Relaxed structures: amorphous C35B30N27Si8 at 2.803 g/cm³

A learned potential made each cell by melting and quenching, and DFT then relaxed it at 0 K.

A cell of the glass, at a fixed density (B29C34N27Si8), relaxed in r2SCAN+rVV10:
98
Lattice="9.224 0 0 0 9.224 0 0 0 9.224" pbc="T T T"
C 6.924 2.085 0.094
Si 9.105 5.404 0.102
C 6.376 7.343 0.077
B 7.833 7.785 0.149
B 6.965 3.635 0.232
C 4.588 0.833 0.269
C 3.866 6.48 0.295
N 2.121 9.209 0.635
B 8.478 1.879 0.662
N 3.024 2.792 0.893
C 5.855 1.364 0.96
B 2.151 3.909 1.002
B 5.326 6.834 1.033
B 3.443 0.13 1.175
C 8.02 8.943 1.174
B 2.666 6.184 1.3
B 1.24 8.326 1.387
N 6.624 4.255 1.512
C 6.89 0.447 1.657
N 1.585 7.005 1.727
N 8.788 5.565 1.752
C 8.982 2.443 2.019
N 2.507 4.905 2.036
C 5.205 2.172 2.094
B 3.62 2.34 2.086
C 9.139 8.807 2.058
B 5.591 3.689 2.302
B 7.609 5.008 2.297
B 0.582 6.202 2.53
N 5.406 6.661 2.513
N 3.588 8.942 2.581
C 6.927 0.822 2.984
N 2.742 2.069 3.208
C 0.027 2.682 3.2
C 5.861 1.68 3.265
Si 4.441 7.705 3.389
C 9.094 9.083 3.41
N 4.983 4.391 3.461
Si 3.298 5.089 3.552
N 7.312 5.21 3.671
B 5.908 5.703 3.683
Si 2.626 0.501 3.789
C 7.913 0.459 3.929
N 0.51 6.202 3.99
N 3.165 6.746 4.107
N 1.07 8.933 4.269
B 2.416 2.723 4.406
N 5.474 8.519 4.505
C 5.472 2.024 4.553
C 0.36 2.858 4.571
B 4.727 3.475 4.763
Si 1.634 7.199 4.763
B 4.891 0.521 4.896
C 2.993 3.98 4.931
Si 8.487 5.396 4.854
N 5.735 6.267 5.099
C 7.644 0.881 5.246
N 3.515 0.375 5.292
N 9.139 3.84 5.342
C 1.367 2.048 5.398
C 6.441 1.555 5.548
B 5.945 7.648 5.493
B 0.854 0.527 5.726
N 5.321 3.972 6.008
B 5.555 5.339 6.103
C 8.639 0.778 6.242
C 2.391 4.232 6.291
B 0.847 3.773 6.516
N 8.282 5.937 6.524
C 1.391 7.347 6.62
B 3.13 9.06 6.552
B 2.239 2.708 6.725
N 6.379 8.091 6.801
C 1.621 8.885 6.821
C 6.026 1.734 6.883
B 5.279 3.05 7.125
C 2.912 5.28 7.174
B 9.203 6.835 7.21
C 2.481 6.549 7.354
C 8.393 1.281 7.495
B 7.332 5.274 7.503
N 5.862 5.712 7.489
B 6.128 0.16 7.559
N 2.765 1.916 7.781
B 6.155 7.134 7.83
C 3.889 8.423 7.775
C 7.042 1.375 7.978
B 0.648 3.253 8.189
Si 4.344 5.068 8.34
C 3.384 7.269 8.278
C 4.885 0.001 8.395
Si 1.609 0.693 8.361
N 4.757 3.405 8.414
N 7.814 4.457 8.546
C 0.11 1.757 8.553
N 8.985 7.025 8.662
B 3.759 2.327 8.884
N 1.154 4.218 9.212

A cell of the glass, at a fixed density (B31C36N27Si8), relaxed in r2SCAN+rVV10:
102
Lattice="9.3287 0 0 0 9.3287 0 0 0 9.3287" pbc="T T T"
N 0.118 8.368 0.429
N 5.857 0.018 0.467
N 1.312 1.828 0.468
B 5.922 7.816 0.466
N 4.43 7.421 0.683
C 4.896 2.294 0.766
C 5.806 3.365 0.758
B 0.995 7.316 0.788
B 7.841 2.622 0.878
C 1.006 4.408 1.125
Si 0.256 0.501 1.212
B 4.981 0.799 1.237
B 7.174 5.916 1.199
B 1.701 3.045 1.383
N 7.045 7.333 1.44
N 8.107 1.331 1.494
C 6.885 3.47 1.788
N 3.983 0.237 2.195
C 0.873 6.688 2.236
Si 3.942 7.809 2.248
C 7.303 4.894 2.35
N 2.659 2.651 2.404
C 7.24 1.051 2.502
N 4.164 4.701 2.483
C 0.692 5.136 2.512
B 7.787 7.946 2.475
B 3.973 3.266 2.609
N 1.096 0.318 2.678
B 2.955 5.421 2.725
C 2.436 6.924 2.73
Si 2.612 1.027 2.941
B 6.586 2.455 2.945
Si 5.618 5.436 3.132
C 9.131 7.413 3.128
N 7.288 9.222 3.173
C 8.608 4.869 3.296
N 5.107 7.105 3.387
N 5.016 2.547 3.493
C 1.768 4.924 3.616
B 0.658 8.617 3.597
C 7.633 2.66 4.104
C 8.663 3.607 4.15
B 2.252 6.321 4.176
B 8.922 6.26 4.199
N 2.986 0.835 4.611
B 5.551 7.635 4.601
B 7.018 0.161 4.714
Si 4.606 1.249 4.656
N 5.663 4.707 4.719
B 5.287 3.372 4.761
B 1.688 4.098 4.864
N 1.255 8.496 4.86
C 7.636 1.613 4.992
C 0.413 3.344 5.052
N 5.459 9.113 5.06
B 2.55 8.938 5.227
C 3 6.515 5.527
N 6.434 6.837 5.514
N 9.303 6.473 5.589
B 6.475 5.349 5.687
N 5.081 2.437 5.798
B 0.567 7.792 5.918
N 7.64 8.735 5.867
C 3.324 7.768 6.01
C 8.488 1.613 6.108
C 0.321 2.397 6.079
C 2.612 4.178 6.068
C 3.333 5.349 6.313
C 7.221 7.617 6.356
N 7.436 4.665 6.552
B 5.188 9.093 6.655
B 8.434 0.26 6.859
B 5.835 2.121 6.954
Si 8.663 5.785 7.046
C 4.34 7.849 7.096
C 1.292 2.087 7.188
B 2.513 3.159 7.194
C 0.451 8.657 7.163
Si 7.462 3.126 7.33
N 5.642 0.814 7.44
C 4.321 5.454 7.363
B 1.504 0.383 7.54
C 5.027 6.643 7.55
C 7.605 7.177 7.709
C 4.547 4.354 8.234
N 0.399 5.175 8.233
N 7.864 0.273 8.27
C 3.592 3.311 8.284
C 6.257 6.782 8.434
B 8.717 8.345 8.392
N 2.538 0.081 8.533
B 6.519 0.409 8.594
B 0.534 2.269 8.555
Si 3.314 7.841 8.777
C 8.507 2.986 8.851
B 2.666 1.29 9.247
C 3.795 2.311 9.234
B 9.262 4.259 9.247
C 5.635 4.435 9.158
B 1.421 5.499 9.198
C 6.472 5.546 9.248
N 2.015 6.791 9.192

A cell of the glass, at a fixed density (B29C34N27Si8), relaxed in r2SCAN+rVV10:
98
Lattice="9.224 0 0 0 9.224 0 0 0 9.224" pbc="T T T"
B 7.933 4.29 0.043
B 2.087 3.477 0.133
C 1.97 8.186 0.098
C 8.79 5.592 0.226
N 3.242 6.157 0.312
B 1.823 6.685 0.346
Si 9.209 1.69 0.408
C 0.866 5.556 0.639
N 4.591 8.401 0.553
N 8.4 3.115 0.838
C 5.333 2.81 0.96
B 5.947 7.912 1.104
C 6.589 0.238 1.151
Si 3.649 0.5 1.208
C 1.717 4.521 1.331
N 2.132 9.044 1.289
B 3.166 5.225 1.47
N 9.144 0.646 1.79
B 5.495 4.138 1.836
B 5.75 1.521 1.887
B 7.731 0.445 2.139
B 1.038 9.06 2.187
N 6.813 4.601 2.317
Si 7.882 3.304 2.395
C 4.253 4.936 2.542
C 6.014 6.934 2.481
N 4.392 1.141 2.595
B 1.375 3.79 2.627
B 7.147 5.946 2.711
N 7.012 1.971 2.931
C 4.867 6.179 3.267
N 1.066 8.196 3.34
B 6.145 8.178 3.322
C 2.526 3.174 3.379
N 8.374 6.27 3.443
N 0.096 3.566 3.487
C 3.763 3.853 3.5
N 7.464 8.896 3.476
N 3.941 7.276 3.589
B 4.21 0.625 3.955
Si 8.745 7.864 3.994
C 4.816 8.365 4.141
C 2.146 2.165 4.23
Si 2.321 7.301 4.169
B 0.63 2.31 4.339
Si 7.359 1.193 4.387
Si 9.191 5.158 4.447
C 5.612 5.702 4.585
C 4.339 3.633 4.701
N 1.567 5.793 4.707
C 3.195 1.378 5.029
N 8.966 1.464 5.031
C 5.478 4.408 5.036
N 6.011 1.159 5.421
C 6.256 6.677 5.434
C 5.691 7.945 5.393
N 2.639 8.091 5.621
N 8.874 8.364 5.65
C 3.97 2.597 5.793
C 6.242 3.603 5.893
B 2.15 5.215 5.93
B 2.488 0.243 5.96
B 0.275 0.43 5.981
C 8.301 5.072 6.087
C 5.551 2.317 6.237
B 5.955 9.191 6.239
C 7.478 3.885 6.36
N 1.604 3.975 6.487
C 7.375 6.389 6.464
B 3.303 7.341 6.604
N 3.174 5.887 6.672
B 8.475 7.5 6.671
B 0.239 4.063 6.851
B 2.759 2.982 6.989
C 1.415 0.404 7.13
C 8.281 3.124 7.246
C 6.142 1.872 7.604
N 5.901 0.393 7.711
C 7.669 1.932 7.653
N 4.006 7.913 7.687
B 2.218 1.608 7.889
B 6.583 6.421 7.902
C 9.219 7.659 8.01
Si 3.9 5.285 8.1
C 1.102 8.485 8.113
N 5.587 5.412 8.237
B 4.556 9.176 8.319
N 8.15 0.959 8.42
N 3.262 3.706 8.425
B 6.364 4.247 8.617
N 3.651 1.191 8.74
C 5.726 2.852 8.667
B 7.018 9.207 8.826
N 1.45 2.274 9.049
B 4.246 2.612 9.007
C 8.385 6.932 8.988
C 7.074 7.533 9.048
B 3.55 7.627 9.068

A cell of the glass, at a fixed density (B31C36N27Si8), relaxed in r2SCAN+rVV10:
102
Lattice="9.3287 0 0 0 9.3287 0 0 0 9.3287" pbc="T T T"
Si 6.688 1.684 0.239
B 4.404 3.691 0.232
C 0.737 6.016 0.165
N 0.948 1.987 0.388
B 0.155 3.178 0.426
N 3.197 0.969 0.497
C 4.912 5.478 0.515
N 7.621 7.365 0.463
N 3.147 7.634 0.598
C 7.329 4.108 0.847
B 3.618 6.223 0.944
C 5.455 2.706 1.035
B 0.174 1.026 1.094
C 0.774 8.806 1.241
B 2.441 8.943 1.23
B 3.048 3.816 1.392
B 5.784 4.339 1.397
C 1.22 5.824 1.424
C 8.057 1.447 1.548
C 8.364 3.296 1.553
C 2.558 5.275 1.677
B 7.892 7.422 1.875
B 3.548 1.544 2.001
C 5.195 1.797 2.312
N 2.874 2.827 2.413
C 9.307 7.958 2.358
C 6.046 0.483 2.586
C 7.425 0.545 2.571
N 2.799 0.285 2.661
B 0.583 6.474 2.681
N 7.09 6.801 2.927
C 5.376 4.25 3
B 3.128 5.751 2.996
B 8.09 3.491 3.09
N 5.35 8.63 3.122
B 8.546 9.023 3.395
C 5.431 2.801 3.479
N 2.654 7.053 3.53
B 5.878 7.286 3.48
Si 3.708 8.43 3.5
C 6.692 3.892 3.64
C 4.373 5.185 3.738
B 2.736 3.14 3.86
N 0.156 5.694 3.859
Si 1.904 0.773 4.14
N 0.208 0.588 4.269
N 8.953 3.214 4.259
Si 8.113 6.623 4.352
C 3.219 4.468 4.486
C 4.944 6.351 4.489
B 0.318 4.37 4.706
N 2.255 2.22 4.849
N 7.972 8.347 4.77
B 8.682 1.899 5.007
B 6.762 4.472 5.117
N 3 8.942 5.066
N 7.206 1.349 5.203
Si 5.743 2.304 5.234
Si 2.263 7.307 5.201
B 6.922 9.27 5.348
B 9.27 8.878 5.446
N 7.45 5.66 5.555
C 2.618 4.879 5.669
N 0.734 7.616 5.748
C 4.494 6.566 5.782
N 5.996 3.753 6.029
N 5.732 8.745 5.956
C 1.307 4.237 6.131
Si 4.156 0.086 6.319
N 4.517 1.709 6.27
B 1.604 2.55 6.296
C 3.152 6.095 6.351
C 0.121 1.89 6.55
B 5.414 7.47 6.588
C 9.185 0.393 6.814
B 7.588 5.849 6.956
B 0.272 7.498 7.102
B 3.886 2.488 7.316
B 5.75 4.02 7.392
C 0.86 4.612 7.516
N 2.492 2.173 7.606
C 8.691 2.556 7.608
N 8.543 6.724 7.586
B 7.875 0.392 7.663
C 2.647 6.375 7.787
N 5.792 7.211 7.898
C 3.629 8.743 7.892
C 0.479 8.892 7.931
C 6.777 5.029 7.974
N 7.686 1.781 8.102
N 4.634 3.451 8.07
C 9.058 3.829 8.289
C 1.53 5.603 8.275
C 3.1 7.629 8.482
Si 6.765 8.382 8.642
B 5.767 5.966 8.674
C 7.716 4.427 8.894
B 4.273 0.253 9.048
B 2.206 1.778 8.95
B 8.66 6.625 9.076
C 0.45 8.801 9.221
N 5.695 0.267 9.265

A cell of the glass, at a fixed density (B29C34N27Si8), relaxed in r2SCAN+rVV10:
98
Lattice="9.224 0 0 0 9.224 0 0 0 9.224" pbc="T T T"
C 2.126 0.728 0.098
N 1.952 3.398 0.299
N 7.026 0.898 0.492
C 4.403 1.73 0.6
N 4.136 4.852 0.688
N 4.651 7.924 0.759
N 6.66 5.868 0.913
B 5.222 3.85 1.002
Si 5.046 6.307 1.207
C 2.05 6.932 1.179
B 3.207 8.051 1.231
C 0.317 8.827 1.245
C 1.614 0.62 1.438
Si 8.009 3.164 1.376
C 0.721 7.372 1.51
B 6.668 4.541 1.675
C 2.109 5.643 1.684
C 7.289 1.356 1.885
C 4.784 1.759 2.027
Si 1.767 2.703 1.963
B 3.435 5.006 2.096
N 9.18 6.44 2.142
N 2.693 9.129 2.125
N 0.204 3.721 2.237
B 0.807 5.171 2.393
Si 8.412 0 2.638
C 5.883 0.954 2.665
N 4.3 6.053 2.742
C 4.564 2.895 2.823
C 3.281 3.595 2.754
N 7.17 7.994 2.922
B 5.886 8.593 2.965
N 7.001 4.86 3.179
Si 7.813 6.394 3.248
B 3.857 7.04 3.639
Si 2.09 8.877 3.696
N 1.357 2.543 3.791
B 0.213 3.507 3.834
N 4.803 8.111 3.808
N 1.215 4.845 4.009
N 0.35 9.22 3.978
C 5.838 1.446 4.105
C 5.423 2.864 4.123
B 6.955 3.719 4.096
B 2.406 3.793 4.077
N 2.461 7.276 4.203
N 2.947 0.867 4.569
N 8.183 3.12 4.631
B 1.84 1.765 4.848
N 8.659 6.564 4.751
Si 1.137 6.328 4.932
C 5.984 0.569 5.225
C 5.032 8.564 5.192
B 9.107 0.292 5.379
B 4.466 3.054 5.414
N 3.129 3.608 5.389
B 3.612 0.049 5.53
B 8.486 2.023 5.673
B 7.871 7.189 5.769
B 7.46 0.597 5.972
C 5.271 7.294 6.047
C 0.902 1.759 6.092
C 6.472 6.568 6.171
C 8.345 8.543 6.409
C 2.4 3.684 6.629
N 1.478 6.653 6.604
C 4.084 6.734 6.569
B 2.743 7.459 6.626
B 5.816 1.245 6.735
N 4.85 2.407 6.651
C 6.417 5.292 6.831
C 2.783 8.994 6.779
B 1.427 0.527 6.938
C 1.333 2.933 7.013
C 4.067 5.47 7.129
C 7.43 1.739 7.154
C 7.617 4.629 7.34
C 5.227 4.747 7.3
B 7.835 3.154 7.615
C 2.853 4.77 7.609
B 1.494 5.598 7.609
N 5.306 0.2 7.679
B 3.872 0.358 7.733
B 4.977 3.263 7.779
B 8.264 8.367 7.97
C 8.385 5.42 8.175
C 1.127 0.36 8.389
N 0.462 5.021 8.399
B 0.793 3.426 8.493
N 7.153 7.7 8.639
B 7.887 1.442 8.654
N 8.617 2.751 8.947
C 3.422 1.016 9.014
B 7.427 6.386 9.036
C 0.059 8.978 8.969
B 2.98 4.277 9.079
Si 5.941 8.807 9.114
N 4.96 2.807 9.194

A cell of the glass, at a fixed density (B31C36N27Si8), relaxed in r2SCAN+rVV10:
102
Lattice="9.3287 0 0 0 9.3287 0 0 0 9.3287" pbc="T T T"
C 8.749 8.623 0.114
C 4.114 8.167 0.337
N 4.378 1.514 0.37
B 0.4 0.413 0.621
B 8.543 4.57 0.611
C 9.09 1.865 0.74
Si 4.507 3.635 0.812
C 1.753 6.472 0.753
Si 3.199 0.338 0.907
Si 6.229 6.281 0.855
N 0.572 4.246 1.225
N 4.948 5.257 1.245
B 0.742 2.831 1.285
B 1.818 4.973 1.325
N 7.774 5.542 1.271
B 5.45 1.382 1.38
C 5.238 7.981 1.423
B 0.02 8.33 1.662
N 5.571 2.745 1.826
C 1.221 7.353 1.881
C 5.908 9.264 1.904
N 1.666 2.004 2.033
N 2.995 4.259 2.037
B 0.416 1.073 2.279
B 4.148 5.245 2.503
B 8.354 5.82 2.576
N 3.006 9.259 2.565
C 0.023 6.986 2.756
B 4.931 7.314 2.778
B 2.104 8.169 2.886
C 6.814 9.224 2.966
Si 2.517 2.967 3.142
N 3.735 6.591 3.103
B 5.434 2.999 3.291
B 7.452 1.194 3.456
B 3.35 0.753 3.636
C 6.186 6.994 3.64
C 9.071 1.335 3.71
N 3.995 2.143 3.706
N 5.09 4.531 3.707
C 7.147 8.015 3.716
C 6.834 2.531 3.783
C 7.867 3.446 3.847
C 7.709 4.917 3.769
B 6.288 5.469 3.779
C 9.15 2.79 4.125
B 2.783 6.608 4.179
C 1.21 3.439 4.325
C 0.259 7.212 4.262
C 1.711 7.798 4.364
C 8.381 8.129 4.657
B 8.68 0.322 4.76
B 1.341 4.896 4.844
N 2.689 5.358 4.899
N 2.955 0.505 4.976
B 8.201 5.209 5.22
C 0.231 5.92 5.193
Si 4.24 4.739 5.254
Si 4.139 1.615 5.549
B 0.451 2.971 5.531
B 2.28 8.698 5.52
N 5.573 0.619 5.611
N 4.257 3.262 6.032
N 8.121 0.684 6.205
B 8.047 8.236 6.234
B 5.36 8.636 6.156
N 4.869 5.854 6.365
B 6.67 1.078 6.475
N 7.504 4.839 6.508
N 6.594 7.896 6.603
B 0.318 6.341 6.658
B 9.262 1.363 6.838
C 0.039 2.941 7.005
Si 6.433 6.12 7.011
N 2.526 8.602 7.009
N 9.064 7.561 7.106
C 4.092 8.141 7.064
C 4.045 6.666 7.195
N 3.688 1.53 7.375
B 4.005 2.95 7.381
B 8.147 3.919 7.445
Si 1.934 1.194 7.621
C 1.343 3.104 7.703
N 6.229 1.483 7.779
C 0.837 5.557 7.862
C 1.749 4.42 7.967
B 6.376 8.124 8.231
B 4.778 0.949 8.292
C 3.051 4.806 8.317
C 3.386 6.209 8.276
B 1.88 8.255 8.381
C 4.796 8.677 8.351
N 4.036 3.852 8.485
C 0.196 7.73 8.472
N 6.492 6.637 8.584
C 7.225 1.198 8.747
N 7.899 3.619 8.905
C 0.768 6.449 8.907
C 7.488 9.134 8.911
N 1.787 0.33 9.201
C 2.871 7.206 9.231
C 8.012 2.251 9.277
